Relaxed surfaces of ScIH2 (P-3m1)

Miller indices refer to the conventional cell with roughly a = 3.7 Å, c = 10.6 Å. A slab's termination, or an adsorbate's site, needn't be the most stable one. Unless it was free, the lattice is the bulk crystal's, which may come from another functional.

A (0001) slab (4 H, 2 I and 2 Sc atoms), relaxed in r2SCAN:
8
Lattice="3.6504 0 0 -1.8252 3.1613 0 0 0 21.9441" pbc="T T F"
I 0 2.108 7.45
Sc 1.825 1.054 9.52
H 0 0 9.637
H 0 2.108 10.392
H 1.825 1.054 11.552
H 0 0 12.307
Sc 0 2.108 12.424
I 1.825 1.054 14.494
